Relaxed point defects in PbZrO3 (Amm2)

Each is one defect in a periodic cell, named by the atoms that it adds and removes. Nearby atoms may have rearranged, and its site needn't be the most stable one. Unless it was free, the lattice is the bulk crystal's, which may come from another functional.

Nb in place of one Zr atom (NbO36Pb12Zr11, charge -1), loosely relaxed in r2SCAN:
60
Lattice="-4.1341 -8.8408 -3.0121 4.1341 -8.8408 3.0121 -4.1341 -2.9469 9.0362" pbc="T T T"
O -4.065 -9.047 -0.671
Nb -1.907 -8.8 -0.457
Pb -4.006 -11.601 -0.087
Pb -0.089 -11.637 -0.054
O -0.006 -9.25 0.27
O -2.156 -10.469 0.781
O -2.12 -7.371 0.796
O -2.002 -4.551 0.885
O -2.162 -13.209 0.955
O -0.02 -11.771 2.31
O -4.164 -11.638 2.329
O -0.02 -6.083 2.325
Zr -2.114 -11.807 2.648
Zr 2.061 -11.772 2.611
Zr 2.038 -5.855 2.615
Zr -2.073 -5.838 2.65
Pb -0.071 -8.917 2.843
Pb -0.053 -14.753 2.945
Pb -4.168 -8.748 2.992
O -1.933 -16.106 3.873
O -2.086 -13.363 3.914
O -6.359 -10.215 3.893
O -1.9 -10.198 3.877
O 1.916 -10.227 3.93
O -2.249 -7.454 3.902
O 2.296 -7.416 3.928
O -2.069 -4.374 3.966
O -4.115 -14.953 5.292
O -0.001 -14.675 5.319
O -4.152 -9.071 5.396
O 0.016 -8.591 5.422
Zr -6.252 -8.778 5.623
Zr -2.06 -8.818 5.632
Zr 2.094 -8.843 5.605
Zr -2.083 -14.699 5.656
Zr -2.069 -2.953 5.658
Pb 0.034 -11.698 6.02
Pb -4.274 -11.606 6.044
Pb 0.036 -6.035 5.965
Pb -4.16 -5.731 5.988
O -1.867 -16.266 6.945
O -6.497 -10.4 6.899
O -1.883 -10.392 6.934
O 1.906 -10.403 6.912
O -2.105 -4.53 6.943
O -5.989 -13.214 7.013
O -2.285 -13.209 6.996
O -2.131 -7.313 6.96
O -4.159 -17.559 8.304
O -0.039 -11.922 8.371
O -4.114 -5.903 8.472
Zr -2.188 -11.788 8.627
Zr -2.043 -5.878 8.643
Pb -0.085 -8.954 8.949
Pb -4.156 -8.645 8.955
O -1.956 -10.214 9.903
O -1.993 -16.176 10.006
O -1.874 -13.399 9.951
O -2.172 -7.435 9.963
Pb -0.059 -11.656 11.977

Nb in place of one Zr atom (NbO36Pb12Zr11, charge -3), loosely relaxed in r2SCAN:
60
Lattice="-4.1341 -8.8408 -3.0121 4.1341 -8.8408 3.0121 -4.1341 -2.9469 9.0362" pbc="T T T"
Nb -2.496 -8.819 -0.578
O -4.173 -9.503 0.269
O -2.114 -7.2 0.796
O -1.89 -10.409 0.866
O -2.238 -13.249 0.962
O -1.888 -4.383 1.023
O -4.165 -11.605 2.288
O -0.005 -6.036 2.282
O 0.004 -11.724 2.461
Zr 2.058 -5.859 2.55
Pb 0.148 -15.076 2.635
Zr -2.03 -11.784 2.567
Zr 2.055 -11.823 2.623
Zr -2.102 -5.855 2.581
Pb -4.058 -14.669 2.925
Pb -4.091 -9.021 2.857
Pb 0.087 -8.731 2.93
Pb -0.035 -3.041 2.932
O -2.068 -16.129 3.893
O -6.142 -10.173 3.859
O -2.193 -10.229 3.89
O 2.166 -10.231 3.936
O 1.957 -7.472 3.856
O -1.943 -7.446 3.884
O -1.934 -4.354 3.943
O -2.341 -13.286 3.952
O -4.145 -14.938 5.297
O 0.037 -8.947 5.344
O -4.122 -8.743 5.329
O -0.012 -14.743 5.454
Zr -2.03 -14.673 5.568
Zr -6.178 -8.762 5.598
Zr -2.046 -8.804 5.561
Zr 2.257 -8.822 5.57
Zr -2.099 -2.95 5.63
Pb -3.989 -17.498 5.925
Pb 0.084 -11.518 5.912
Pb -4.08 -11.751 6.028
Pb -4.107 -5.973 5.996
O -2.221 -16.261 6.911
O -2.314 -13.197 6.938
O -2.075 -10.417 6.861
O 1.759 -10.404 6.938
O -2.16 -7.283 6.902
O -1.899 -4.503 6.913
O -6.081 -13.227 6.961
O -6.136 -10.273 6.978
O -0.037 -11.952 8.316
O -4.109 -5.719 8.312
O -4.127 -17.774 8.447
O -4.235 -11.705 8.382
Zr -2.052 -11.778 8.64
Zr -2.06 -5.905 8.63
Pb -4.248 -14.308 8.862
Pb -4.26 -9.146 8.914
O -2.246 -13.313 9.926
O -2.16 -10.209 9.88
O -1.867 -16.099 9.964
O -1.989 -7.41 9.985
Pb 0.012 -11.759 11.99

Nb in place of one Zr atom (NbO36Pb12Zr11, charge -2, atomic moments summing to 0.9 μB), loosely relaxed in r2SCAN:
60
Lattice="-4.1341 -8.8408 -3.0121 4.1341 -8.8408 3.0121 -4.1341 -2.9469 9.0362" pbc="T T T"
Nb -2.363 -8.809 -0.557
O -4.155 -9.429 0.218
O -1.894 -10.424 0.844
O -2.132 -7.251 0.809
O -1.976 -4.494 0.91
O -2.194 -13.252 0.973
O -4.163 -11.61 2.274
O -0.014 -6.018 2.272
O 0.005 -11.804 2.434
Zr -2.033 -11.784 2.589
Zr 2.079 -11.792 2.619
Zr -2.097 -5.837 2.589
Zr 2.049 -5.847 2.56
Pb 0.1 -14.925 2.805
Pb -4.108 -9.005 2.818
Pb -4.052 -14.676 2.927
Pb 0.033 -8.673 2.907
Pb 0.026 -2.94 2.94
O -1.994 -16.086 3.834
O 1.94 -7.493 3.842
O -6.139 -10.194 3.87
O -2.185 -10.208 3.876
O -1.925 -7.426 3.881
O -1.996 -4.314 3.905
O -2.313 -13.284 3.956
O 2.241 -10.274 3.989
O -4.14 -14.93 5.279
O 0.036 -8.946 5.339
O -4.117 -8.699 5.322
O -0.017 -14.748 5.393
Zr -2.055 -14.682 5.596
Zr -6.166 -8.764 5.595
Zr -2.044 -8.814 5.559
Zr 2.191 -8.844 5.581
Zr -2.103 -2.95 5.632
Pb -4.04 -17.551 5.948
Pb -4.088 -11.724 6.012
Pb 0.069 -11.564 5.957
Pb -4.05 -5.996 5.981
O -2.236 -16.289 6.894
O -2.095 -10.425 6.859
O -6.024 -10.329 6.926
O -2.134 -7.292 6.896
O -1.933 -4.527 6.894
O -6.176 -13.211 6.959
O -2.284 -13.216 6.967
O 1.75 -10.375 6.968
O -4.109 -5.842 8.288
O -0.049 -11.921 8.354
O -4.236 -11.718 8.385
O -4.131 -17.851 8.47
Zr -2.062 -5.895 8.627
Zr -2.081 -11.79 8.65
Pb -4.202 -14.4 8.933
Pb -4.244 -9.08 8.912
Pb -4.126 -20.433 8.98
O -2.154 -10.211 9.887
O -1.965 -16.118 9.957
O -2.262 -13.313 9.965
O -1.965 -7.419 9.977

Nb in place of one Zr atom (NbO36Pb12Zr11, atomic moments summing to 0.9 μB), loosely relaxed in r2SCAN:
60
Lattice="-4.1341 -8.8408 -3.0121 4.1341 -8.8408 3.0121 -4.1341 -2.9469 9.0362" pbc="T T T"
O -4.152 -9.139 -0.644
Nb -2.094 -8.77 -0.388
Pb -4.051 -11.713 -0.058
O -2.279 -13.207 0.946
O -1.912 -10.447 0.863
O -2.252 -7.386 0.907
O -1.852 -4.543 0.899
O -0.005 -12.054 2.334
O -0.011 -6.176 2.332
O -4.146 -11.536 2.351
Zr -2.076 -11.774 2.622
Zr 2.051 -11.788 2.638
Zr -2.062 -5.851 2.648
Zr 2.057 -5.888 2.638
Pb -0.114 -14.7 2.949
Pb -4.134 -8.795 2.969
Pb -0.035 -8.839 2.968
O -1.894 -16.137 3.937
O -2.222 -13.359 3.904
O -6.423 -10.245 3.947
O -1.875 -10.233 3.926
O 1.865 -10.247 3.941
O -2.253 -7.457 3.904
O 2.265 -7.446 3.94
O -1.903 -4.366 3.966
O 0.005 -14.52 5.321
O -4.14 -9.094 5.339
O -0.017 -8.583 5.346
O -4.137 -14.949 5.369
Zr 2.054 -8.853 5.645
Zr -2.084 -8.824 5.645
Zr -2.077 -2.946 5.646
Zr -2.068 -14.748 5.653
Zr -6.214 -8.843 5.654
Pb -4.137 -11.809 6.008
Pb -0.03 -11.753 5.995
Pb -4.188 -5.924 5.979
Pb -0.017 -5.849 5.978
O -2.228 -13.182 6.933
O -1.905 -10.398 6.941
O -1.861 -16.29 6.958
O -6.057 -13.174 6.989
O -6.374 -10.405 6.962
O 1.831 -10.389 6.964
O -5.949 -7.316 6.969
O -2.273 -7.293 6.966
O -1.863 -4.487 6.97
O -4.145 -17.442 8.372
O -0.015 -12.028 8.372
O -4.141 -11.674 8.397
O -4.143 -5.647 8.38
Zr -2.079 -11.786 8.669
Zr -2.074 -5.868 8.66
Pb -4.187 -14.598 8.966
Pb -0.004 -8.899 9.006
Pb -4.122 -8.76 8.982
O -2.233 -13.368 9.957
O -1.86 -10.237 9.96
O -2.298 -7.427 9.972
Pb -0.017 -11.767 12.012

Nb in place of one Zr atom (NbO36Pb12Zr11, charge +1), relaxed in HSE06:
60
Lattice="-4.1341 -8.8408 -3.0121 4.1341 -8.8408 3.0121 -4.1341 -2.9469 9.0362" pbc="T T T"
O -4.063 -9.025 -0.648
Nb -2.077 -8.837 -0.362
O -2.246 -13.141 0.891
O -1.927 -10.279 0.865
O -2.216 -7.392 0.851
O -1.882 -4.513 0.919
O -0.015 -11.952 2.322
O -4.139 -11.557 2.338
O -0.008 -6.118 2.328
Zr -2.089 -11.817 2.645
Zr 2.05 -11.781 2.647
Zr -2.074 -5.858 2.647
Zr 2.049 -5.888 2.642
Pb -0.116 -14.773 2.974
Pb -0.081 -8.871 2.983
Pb -4.152 -8.79 2.984
Pb 4.087 -8.799 2.983
Pb -0.041 -2.984 2.987
O -1.879 -16.157 3.945
O -2.202 -13.36 3.905
O -1.894 -10.25 3.92
O -6.399 -10.234 3.941
O 1.965 -10.221 3.924
O -2.201 -7.474 3.884
O 2.29 -7.411 3.966
O -1.872 -4.376 3.959
O 0.006 -14.573 5.345
O -4.139 -14.927 5.363
O -4.142 -9.029 5.358
O 0.006 -8.665 5.356
Zr -2.088 -8.835 5.646
Zr 2.051 -8.845 5.643
Zr -2.078 -14.75 5.664
Zr -6.214 -8.871 5.659
Zr -2.083 -2.934 5.659
Pb -4.181 -11.856 6.002
Pb -0.052 -11.71 6.01
Pb -4.2 -5.943 5.997
Pb -0.084 -5.872 6.012
O -2.262 -13.184 6.943
O -1.907 -10.386 6.95
O 1.898 -10.409 6.926
O -2.209 -7.268 6.917
O -1.898 -16.274 6.968
O -6.039 -13.184 6.98
O -6.361 -10.426 6.961
O -1.871 -4.469 6.968
O -4.144 -17.45 8.375
O -0.016 -11.986 8.363
O -4.206 -11.604 8.38
O -4.142 -5.723 8.354
Zr -2.084 -11.785 8.662
Zr -2.083 -5.872 8.667
Pb -4.061 -14.759 8.987
Pb -0.033 -8.884 9.021
Pb -4.121 -8.749 9.001
O -1.929 -16.126 9.941
O -2.218 -13.353 9.935
O -2.261 -7.461 9.93
O -1.878 -10.261 9.977

Nb in place of one Zr atom (NbO36Pb12Zr11, atomic moments summing to 0.9 μB), relaxed in HSE06:
60
Lattice="-4.1341 -8.8408 -3.0121 4.1341 -8.8408 3.0121 -4.1341 -2.9469 9.0362" pbc="T T T"
O -4.156 -9.11 -0.658
Nb -2.098 -8.765 -0.382
Pb -4.062 -11.727 -0.022
Pb -0.068 -11.643 -0.045
O -2.245 -13.191 0.923
O -1.932 -10.434 0.883
O -2.206 -7.382 0.882
O -1.871 -4.513 0.925
O -0.008 -12.002 2.333
O -0.013 -6.13 2.335
O -4.146 -11.579 2.358
Zr -2.083 -11.762 2.623
Zr 2.042 -11.788 2.643
Zr 2.05 -5.886 2.641
Zr -2.071 -5.837 2.651
Pb -0.183 -14.709 2.969
Pb -0.069 -8.853 2.994
Pb -4.158 -8.75 2.984
Pb 4.1 -8.796 3.007
O -1.896 -16.154 3.944
O -2.177 -13.379 3.877
O -1.873 -10.252 3.943
O -6.406 -10.227 3.927
O 1.878 -10.233 3.924
O -2.235 -7.462 3.89
O 2.258 -7.417 3.959
O -1.898 -4.378 3.978
O 0.003 -14.575 5.328
O -4.141 -9.055 5.344
O -0.017 -8.624 5.345
O -4.139 -14.904 5.361
Zr 2.049 -8.851 5.647
Zr -2.091 -8.825 5.649
Zr -2.085 -2.94 5.648
Zr -2.083 -14.737 5.661
Zr -6.223 -8.837 5.657
Pb -4.198 -11.835 6.033
Pb -0.06 -11.707 6.017
Pb -4.211 -5.938 6.012
Pb -0.05 -5.832 6
O -2.212 -13.171 6.92
O -6.369 -10.419 6.935
O 1.85 -10.396 6.948
O -2.248 -7.273 6.94
O -1.868 -16.266 6.971
O -6.043 -13.187 6.985
O -1.886 -10.371 6.957
O -5.972 -7.33 6.975
O -1.877 -4.47 6.974
O -4.146 -17.473 8.365
O -0.014 -11.988 8.376
O -4.136 -11.693 8.39
O -4.144 -5.686 8.379
Zr -2.085 -11.79 8.667
Zr -2.084 -5.874 8.66
Pb -0.024 -8.929 9.021
Pb -4.141 -8.735 9.012
O -2.221 -13.375 9.941
O -1.875 -10.252 9.968
O -2.284 -7.436 9.952

Nb in place of one Zr atom (NbO36Pb12Zr11, charge -2, atomic moments summing to 0.9 μB), relaxed in HSE06:
60
Lattice="-4.1341 -8.8408 -3.0121 4.1341 -8.8408 3.0121 -4.1341 -2.9469 9.0362" pbc="T T T"
Nb -2.355 -8.821 -0.551
O -4.154 -9.43 0.19
O -2.143 -7.248 0.803
O -1.907 -10.424 0.85
O -1.986 -4.486 0.908
O -2.19 -13.249 0.962
O -4.164 -11.625 2.277
O -0.018 -6.015 2.267
O 0.008 -11.807 2.42
Zr -2.029 -11.791 2.586
Zr 2.079 -11.788 2.617
Zr -2.099 -5.831 2.592
Zr 2.047 -5.845 2.558
Pb 0.097 -14.94 2.821
Pb -4.104 -9.03 2.821
Pb -4.054 -14.671 2.948
Pb 0.022 -8.652 2.926
Pb 0.023 -2.932 2.952
O -1.984 -16.096 3.825
O 1.943 -7.489 3.839
O -2.301 -13.292 3.949
O -6.136 -10.204 3.873
O -2.176 -10.215 3.867
O -1.93 -7.425 3.875
O -2.008 -4.324 3.908
O 2.249 -10.276 3.981
O -4.143 -14.927 5.28
O 0.029 -8.948 5.333
O -4.115 -8.711 5.314
O -0.018 -14.736 5.383
Zr -2.054 -14.685 5.602
Zr 2.186 -8.857 5.58
Zr -6.161 -8.772 5.599
Zr -2.049 -8.814 5.556
Zr -2.104 -2.952 5.634
Pb -4.048 -17.533 5.972
Pb -4.094 -11.727 6.026
Pb 0.063 -11.562 5.97
Pb -4.062 -6.01 5.991
O -2.229 -16.285 6.895
O -6.186 -13.209 6.948
O -2.087 -10.417 6.857
O -6.02 -10.324 6.93
O -2.138 -7.292 6.886
O -1.934 -4.52 6.898
O -2.274 -13.221 6.961
O 1.763 -10.385 6.96
O -4.107 -5.855 8.288
O -0.046 -11.903 8.351
O -4.222 -11.725 8.374
O -4.13 -17.831 8.458
Zr -2.068 -5.892 8.627
Zr -2.077 -11.784 8.65
Pb -4.201 -14.383 8.945
Pb -4.264 -9.082 8.922
Pb -4.127 -20.41 9.008
O -1.961 -16.123 9.948
O -2.144 -10.214 9.887
O -2.25 -13.306 9.959
O -1.958 -7.415 9.973

Nb in place of one Zr atom (NbO36Pb12Zr11, charge -3), loosely relaxed in HSE06:
60
Lattice="-4.1341 -8.8408 -3.0121 4.1341 -8.8408 3.0121 -4.1341 -2.9469 9.0362" pbc="T T T"
Nb -2.504 -8.82 -0.58
O -4.181 -9.506 0.241
O -2.13 -7.198 0.806
O -1.902 -10.407 0.874
O -2.235 -13.246 0.951
O -1.9 -4.386 1.006
O -4.166 -11.609 2.287
O -0.007 -6.032 2.283
O 0.009 -11.735 2.451
Zr 2.059 -5.858 2.55
Pb 0.158 -15.085 2.643
Zr -2.02 -11.789 2.561
Zr 2.055 -11.816 2.622
Zr -2.108 -5.85 2.582
Pb -4.053 -14.654 2.947
Pb -4.076 -9.046 2.858
Pb 0.074 -8.703 2.948
Pb -0.037 -3.04 2.949
O -2.029 -16.125 3.872
O -6.14 -10.183 3.862
O -2.18 -10.232 3.882
O 2.194 -10.234 3.937
O 1.96 -7.468 3.857
O -1.939 -7.442 3.88
O -1.938 -4.352 3.936
O -2.347 -13.282 3.952
O -4.145 -14.95 5.286
O 0.033 -8.951 5.333
O -4.12 -8.745 5.322
O -0.013 -14.722 5.477
Zr -2.024 -14.674 5.567
Zr -6.176 -8.768 5.591
Zr -2.051 -8.802 5.557
Zr 2.237 -8.832 5.577
Zr -2.102 -2.949 5.63
Pb 0.059 -11.516 5.94
Pb -4.01 -17.481 5.963
Pb -4.089 -11.765 6.042
Pb -4.123 -5.986 6.009
O -2.219 -16.257 6.9
O -6.092 -13.232 6.947
O -2.316 -13.201 6.932
O -2.056 -10.41 6.859
O 1.761 -10.402 6.937
O -2.169 -7.287 6.89
O -1.892 -4.496 6.912
O -6.126 -10.272 6.968
O -0.034 -11.941 8.321
O -4.107 -5.751 8.309
O -4.125 -17.756 8.441
O -4.214 -11.707 8.374
Zr -2.049 -11.774 8.645
Zr -2.065 -5.906 8.62
Pb -4.252 -14.284 8.875
Pb -4.271 -9.153 8.932
Pb -4.124 -20.585 8.981
O -2.234 -13.315 9.916
O -2.151 -10.219 9.889
O -1.88 -16.112 9.96
O -1.981 -7.415 9.971

Nb in place of one Zr atom (NbO36Pb12Zr11, charge -1), loosely relaxed in HSE06:
60
Lattice="-4.1341 -8.8408 -3.0121 4.1341 -8.8408 3.0121 -4.1341 -2.9469 9.0362" pbc="T T T"
O -4.075 -9.009 -0.687
Nb -1.925 -8.776 -0.467
Pb -3.992 -11.569 -0.072
Pb -0.143 -11.609 -0.049
O 0.019 -9.265 0.196
O -2.149 -10.441 0.791
O -2.073 -7.361 0.769
O -2.139 -13.184 0.93
O -1.994 -4.53 0.9
O -4.152 -11.66 2.329
O -0.018 -11.739 2.306
O -0.021 -6.04 2.32
Zr 2.053 -11.778 2.605
Zr 2.034 -5.857 2.618
Zr -2.109 -11.811 2.656
Zr -2.068 -5.83 2.652
Pb -0.076 -8.922 2.858
Pb -0.119 -14.774 2.97
Pb -4.172 -8.731 3.001
O -1.968 -16.124 3.871
O -2.032 -13.375 3.9
O -6.347 -10.209 3.877
O -1.92 -10.221 3.894
O 1.934 -10.233 3.919
O -2.205 -7.471 3.879
O 2.244 -7.406 3.932
O -2.09 -4.392 3.979
O -4.108 -14.9 5.304
O 0.001 -14.727 5.316
O -4.156 -9.03 5.387
O 0.014 -8.662 5.399
Zr 2.086 -8.863 5.589
Zr -6.264 -8.754 5.618
Zr -2.073 -8.838 5.623
Zr -2.086 -14.69 5.667
Zr -2.053 -2.955 5.658
Pb 0.011 -6.094 5.993
Pb -4.158 -5.733 6.012
Pb 0.026 -11.701 6.055
Pb -4.319 -11.592 6.082
O -1.887 -16.257 6.949
O -6.507 -10.402 6.861
O 1.941 -10.415 6.898
O -2.051 -7.295 6.913
O -6.035 -13.235 7.008
O -2.23 -13.203 6.995
O -1.942 -10.38 6.962
O -2.122 -4.506 6.959
O -4.165 -17.57 8.307
O -0.022 -11.897 8.366
O -4.108 -5.957 8.44
Zr -2.041 -5.878 8.639
Zr -2.161 -11.799 8.656
Pb -4.182 -20.486 8.973
Pb -0.099 -8.976 8.975
Pb -4.183 -8.617 8.962
O -1.933 -10.252 9.941
O -2.156 -7.454 9.933
O -1.981 -16.191 10.019
O -1.841 -13.389 9.964

One interstitial He atom (HeO30Pb10Zr10), relaxed in r2SCAN with the lattice free:
51
Lattice="-8.425 2.9689 3.0442 -4.148 -5.9097 -5.9404 -4.1059 -20.6882 -8.9349" pbc="T T T"
Pb -12.749 -23.663 -11.924
O -6.093 -22.187 -10.997
O -10.295 -22.253 -10.928
O -14.389 -22.215 -10.907
O -10.276 -19.162 -10.915
O -12.472 -17.845 -9.451
O -8.27 -17.741 -9.51
Zr -6.218 -17.724 -9.251
Zr -14.695 -17.641 -9.257
Pb -12.862 -20.297 -9.19
Zr -10.432 -17.709 -9.226
Pb -8.515 -14.731 -8.918
O -10.278 -19.306 -7.967
O -6.078 -19.278 -7.972
O -14.549 -16.096 -7.962
O -6.129 -16.143 -7.994
O -6.136 -13.369 -8.016
O -10.251 -16.191 -7.914
O -10.271 -13.364 -7.937
O -4.125 -14.688 -6.591
O -12.512 -14.759 -6.508
O -8.297 -14.731 -6.543
O -4.147 -8.727 -6.499
Zr -10.507 -14.777 -6.306
Zr -6.285 -14.812 -6.297
Zr -6.252 -8.908 -6.3
Pb -8.565 -11.81 -5.995
Pb -12.907 -11.708 -6.041
Pb -4.373 -12.011 -5.867
O -10.228 -10.425 -4.978
O -6.18 -10.443 -4.984
O -6.202 -7.285 -5.016
O -10.246 -13.277 -4.905
O -10.167 -7.385 -4.887
He -12.424 -7.59 -4.84
O -4.122 -5.977 -3.649
O -8.313 -5.858 -3.5
Zr -2.104 -5.865 -3.356
Zr -10.565 -5.873 -3.317
Zr -6.291 -5.897 -3.311
Pb -8.695 -8.72 -3.038
Pb -4.314 -2.995 -2.96
O -2.146 -4.311 -2.072
O -10.319 -7.397 -1.956
O -6.004 -4.393 -1.972
O -10.358 -4.34 -2.005
O -8.337 -3.13 -0.621
O -4.147 -2.877 -0.615
Zr -6.309 -2.949 -0.358
Pb -0.286 -0.096 -0.068
Pb -4.383 -0.068 0.032

One interstitial H atom (HO24Pb8Zr8), relaxed in r2SCAN with the lattice free:
41
Lattice="0 -5.8728 -5.8904 -8.3665 5.9281 -0.0538 -16.7329 11.9669 -11.9959" pbc="T T T"
O -22.963 10.758 -17.135
O -18.83 7.719 -16.713
Zr -22.95 11.962 -15.347
H -18.83 9.644 -14.928
O -18.83 10.305 -14.218
O -23.143 13.442 -13.916
O -16.723 9.208 -12.452
O -12.571 3.28 -12.398
Zr -23.012 14.867 -12.363
Zr -18.83 8.932 -12.335
Pb -16.729 11.686 -12.096
Pb -12.566 5.758 -12.042
O -18.83 10.759 -11.284
O -14.697 4.774 -11.137
O -14.501 7.657 -10.777
O -10.464 1.784 -10.716
O -8.38 0.115 -9.568
O -12.558 5.856 -9.592
O -16.736 11.784 -9.645
Zr -18.83 12.005 -9.411
Zr -14.711 5.978 -9.349
Pb -12.936 8.795 -9.181
Pb -16.836 9.137 -9.098
Pb -12.458 3.209 -9.044
O -10.464 4.325 -8.2
O -14.631 10.256 -8.204
O -14.518 7.458 -7.918
O -18.83 13.341 -7.901
O -8.383 3.239 -6.585
O -4.178 -2.69 -6.532
Zr -14.649 8.883 -6.365
Zr -10.464 2.95 -6.283
Pb -4.16 -0.201 -6.086
Pb -8.402 5.727 -6.14
O -10.464 4.758 -5.209
O -6.427 1.674 -4.779
O -4.182 0.06 -3.624
Zr -10.464 6.113 -3.457
Pb -7.992 2.811 -3.183
O -6.297 4.273 -2.206
O -10.464 7.358 -1.891

One interstitial O atom (O37Pb12Zr12), loosely relaxed in r2SCAN:
61
Lattice="-4.1341 -8.8408 -3.0121 4.1341 -8.8408 3.0121 -4.1341 -2.9469 9.0362" pbc="T T T"
O -4.137 -8.141 -0.956
Zr -2.04 -8.847 -0.439
Pb -0.144 -11.793 -0.074
O -4.129 -9.146 0.133
O -1.923 -10.471 0.88
O -1.756 -7.347 0.926
O -2.169 -4.498 0.928
O -1.86 -13.264 0.958
O -4.154 -11.876 2.241
O 0.002 -5.601 2.322
O 0.023 -11.718 2.444
Zr 2.073 -11.788 2.612
Zr -2.108 -11.738 2.591
Zr -2.084 -5.898 2.599
Zr 2.048 -5.917 2.616
Pb -0.06 -14.445 2.899
Pb -0.104 -8.747 2.864
Pb -0.15 -2.997 2.852
Pb -4.189 -8.851 2.985
O -2.321 -16.154 3.901
O -1.967 -13.324 3.917
O -2.302 -10.23 3.929
O 1.738 -7.487 3.875
O -1.822 -7.439 3.923
O -2.2 -4.37 3.922
O -5.969 -10.268 3.96
O 2.461 -10.273 3.97
O -0.001 -14.964 5.315
O -0.012 -9.132 5.312
O -4.13 -14.491 5.378
O -4.116 -8.535 5.361
Zr -2.063 -14.713 5.646
Zr -2.065 -8.826 5.637
Zr 2.01 -8.829 5.591
Zr -2.081 -2.936 5.633
Zr -6.213 -8.838 5.669
Pb -4.082 -11.705 5.907
Pb -4.132 -17.596 5.975
Pb 0.052 -11.737 5.987
Pb -4.15 -5.874 5.956
Pb 0.006 -5.919 5.985
O -2.248 -16.322 6.917
O -6.522 -13.16 6.931
O 1.958 -10.477 6.874
O -2.265 -10.401 6.926
O -2.24 -4.493 6.944
O -1.873 -13.232 6.982
O -5.817 -10.349 6.975
O -1.817 -7.307 6.963
O -4.129 -12.103 8.316
O -4.101 -6.13 8.333
O -4.123 -17.978 8.407
O -0.025 -11.62 8.422
Zr -2.091 -11.806 8.637
Zr -2.059 -5.886 8.66
Pb -4.19 -8.902 8.925
O -2.287 -10.232 9.927
O -2.181 -16.145 9.982
O -1.849 -13.301 10.022
O -1.781 -7.386 10.013
Pb -0.056 -11.957 11.735

One interstitial O atom (O37Pb12Zr12, charge +2), loosely relaxed in r2SCAN:
61
Lattice="-4.1341 -8.8408 -3.0121 4.1341 -8.8408 3.0121 -4.1341 -2.9469 9.0362" pbc="T T T"
O -4.125 -8.573 -0.648
Zr -2.021 -8.847 -0.42
O -2.163 -4.582 0.804
O -2.32 -10.417 0.869
O -1.734 -13.245 1.04
O -1.861 -7.354 0.994
O 0.084 -11.299 2.116
O -4.112 -12.073 2.294
O -4.118 -6.28 2.289
O -0.018 -5.584 2.396
Zr -1.993 -11.677 2.516
Zr 2.08 -11.774 2.58
Zr -2.09 -5.888 2.607
Zr 2.056 -5.9 2.7
Pb -4.197 -8.944 2.832
Pb -0.02 -8.794 2.848
Pb 0.208 -14.849 2.858
Pb -0.042 -2.849 2.87
O -2.534 -4.133 3.7
O -2.234 -10.071 3.762
O -2.297 -16.093 3.905
O 2.372 -10.268 3.929
O -5.978 -10.314 3.994
O 1.727 -7.454 3.999
O -1.738 -1.47 4.01
O -1.714 -7.299 4.085
O -2.181 -13.071 4.233
O -0.805 -12.606 4.173
O -4.096 -14.446 5.425
O 0.044 -9.552 5.424
O -4.104 -8.667 5.407
Zr -2.098 -8.828 5.567
Zr 2.096 -8.841 5.627
Zr -2.001 -2.92 5.634
Zr -2.033 -14.85 5.673
Zr -6.192 -8.883 5.658
Pb -4.116 -11.824 5.903
Pb -0.054 -5.95 5.909
Pb -4.148 -5.852 5.912
Pb -0.175 -11.673 6.18
O -2.149 -10.566 6.799
O -2.232 -4.573 6.836
O -6.404 -13.174 6.897
O -2.247 -16.329 6.97
O -1.624 -13.242 6.963
O -1.718 -7.409 6.984
O -6.049 -10.339 7.05
O -4.095 -12.104 8.341
O -4.103 -6.184 8.322
O -4.148 -17.929 8.398
O 0.017 -11.394 8.37
Zr -2.035 -5.918 8.628
Zr -2.098 -11.785 8.716
Pb -4.117 -14.881 8.884
Pb -4.122 -3.055 8.932
Pb -0.083 -8.811 8.997
Pb -4.136 -8.722 9.017
O -2.276 -16.117 9.925
O -1.68 -13.306 9.948
O -2.276 -10.268 10.016
O -1.923 -7.449 9.986

One interstitial O atom (O37Pb12Zr12, charge +1, atomic moments summing to 0.9 μB), loosely relaxed in r2SCAN:
61
Lattice="-4.1341 -8.8408 -3.0121 4.1341 -8.8408 3.0121 -4.1341 -2.9469 9.0362" pbc="T T T"
O -4.107 -8.602 -0.685
Zr -2.013 -8.852 -0.429
O -2.279 -10.391 0.875
O -1.899 -7.288 0.906
O -2.284 -4.493 0.914
O -1.796 -13.216 0.999
O 0.064 -11.322 2.158
O -4.119 -11.965 2.259
O -4.11 -6.288 2.369
O 0.007 -5.663 2.355
Zr -2.022 -11.67 2.486
Zr 2.069 -11.781 2.604
Zr -2.066 -5.892 2.647
Zr 2.088 -5.879 2.668
Pb 0.238 -14.892 2.925
Pb -4.143 -8.896 2.931
Pb 0.03 -8.785 2.921
Pb -0.068 -2.883 2.913
O -2.186 -16.014 3.862
O -2.209 -10.182 3.863
O 2.273 -10.232 3.929
O 1.898 -7.46 3.922
O -2.279 -4.313 3.917
O -1.897 -1.537 3.906
O -0.999 -12.936 4.009
O -5.972 -10.261 3.958
O -1.815 -7.398 3.989
O -2.378 -13.146 4.129
O -4.121 -8.621 5.339
O -4.125 -14.607 5.397
O 0.025 -9.09 5.366
Zr -6.182 -8.866 5.644
Zr -2.064 -8.857 5.604
Zr 2.094 -8.786 5.621
Zr -2.031 -14.819 5.701
Zr -2.012 -2.95 5.661
Pb -4.069 -11.775 5.968
Pb 0.092 -11.684 6.031
Pb -0.099 -6.016 5.96
Pb -4.11 -5.875 5.966
O -6.375 -13.178 6.937
O -1.817 -13.223 6.948
O -2.224 -10.451 6.888
O -2.211 -4.527 6.932
O -2.258 -16.317 6.968
O -5.987 -10.377 6.978
O -1.863 -7.33 6.955
O -4.125 -17.933 8.363
O -4.093 -12.074 8.374
O 0.042 -11.495 8.373
O -4.123 -6.155 8.373
Zr -2.021 -11.799 8.647
Zr -2.048 -5.892 8.663
Pb -4.054 -14.777 8.913
Pb -4.059 -8.819 9.007
Pb -0.06 -8.837 9.002
O -1.733 -13.33 9.941
O -2.218 -10.241 9.948
O -2.26 -16.138 9.958
O -1.919 -7.467 9.97
Pb -0.019 -11.852 11.949
